Relaxed crystal structures

Y5Zn2Bi (I4/mcm), relaxed in r2SCAN+rVV10:
{"group": "I4/mcm", "cell": {"a": 8.11, "c": 12.888}, "sites": [["Y", "4c", 0, 0, 0], ["Y", "16l", 0.1539, 0.6539, 0.1419], ["Zn", "8h", 0.3615, 0.8615, 0], ["Bi", "4a", 0, 0, 0.25]]}

Sr3Sn4Bi (I4/mcm), relaxed in r2SCAN+rVV10:
{"group": "I4/mcm", "cell": {"a": 8.938, "c": 12.768}, "sites": [["Sr", "4a", 0, 0, 0.25], ["Sr", "8h", 0.163, 0.663, 0], ["Sn", "16l", 0.144, 0.644, 0.3081], ["Bi", "4c", 0, 0, 0]]}

Er5Pt2Bi (I4/mcm), relaxed in r2SCAN+rVV10:
{"group": "I4/mcm", "cell": {"a": 7.678, "c": 13.424}, "sites": [["Er", "4c", 0, 0, 0], ["Er", "16l", 0.1548, 0.6548, 0.1369], ["Pt", "8h", 0.3601, 0.8601, 0], ["Bi", "4a", 0, 0, 0.25]]}

In5Bi3 (I4/mcm), relaxed in LDA:
{"group": "I4/mcm", "cell": {"a": 8.282, "c": 12.578}, "sites": [["In", "4c", 0, 0, 0], ["In", "16l", 0.1464, 0.6464, 0.1677], ["Bi", "4a", 0, 0, 0.25], ["Bi", "8h", 0.3497, 0.8497, 0]]}

Ba3Sn4Bi (I4/mcm), relaxed in r2SCAN+rVV10:
{"group": "I4/mcm", "cell": {"a": 9.216, "c": 13.336}, "sites": [["Ba", "4a", 0, 0, 0.25], ["Ba", "8h", 0.1609, 0.6609, 0], ["Sn", "16l", 0.1424, 0.6424, 0.3034], ["Bi", "4c", 0, 0, 0]]}

Y5Rh2Bi (I4/mcm), relaxed in r2SCAN+rVV10:
{"group": "I4/mcm", "cell": {"a": 7.753, "c": 13.564}, "sites": [["Y", "4c", 0, 0, 0], ["Y", "16l", 0.1555, 0.6555, 0.1347], ["Rh", "8h", 0.3594, 0.8594, 0], ["Bi", "4a", 0, 0, 0.25]]}

Ho5Co2Bi (I4/mcm), relaxed in r2SCAN+rVV10:
{"group": "I4/mcm", "cell": {"a": 7.614, "c": 13.14}, "sites": [["Ho", "4c", 0, 0, 0], ["Ho", "16l", 0.1547, 0.6547, 0.1325], ["Co", "8h", 0.363, 0.863, 0], ["Bi", "4a", 0, 0, 0.25]]}

Y5Ni2Bi (I4/mcm), relaxed in r2SCAN+rVV10:
{"group": "I4/mcm", "cell": {"a": 7.689, "c": 13.368}, "sites": [["Y", "4c", 0, 0, 0], ["Y", "16l", 0.1552, 0.6552, 0.1348], ["Ni", "8h", 0.368, 0.868, 0], ["Bi", "4a", 0, 0, 0.25]]}

Lu5Pd2Bi (I4/mcm), relaxed in r2SCAN+rVV10:
{"group": "I4/mcm", "cell": {"a": 7.572, "c": 13.342}, "sites": [["Lu", "4c", 0, 0, 0], ["Lu", "16l", 0.1533, 0.6533, 0.1415], ["Pd", "8h", 0.3615, 0.8615, 0], ["Bi", "4a", 0, 0, 0.25]]}

Er5Au2Bi (I4/mcm), relaxed in r2SCAN+rVV10:
{"group": "I4/mcm", "cell": {"a": 7.977, "c": 12.845}, "sites": [["Er", "4c", 0, 0, 0], ["Er", "16l", 0.1541, 0.6541, 0.1402], ["Au", "8h", 0.3616, 0.8616, 0], ["Bi", "4a", 0, 0, 0.25]]}
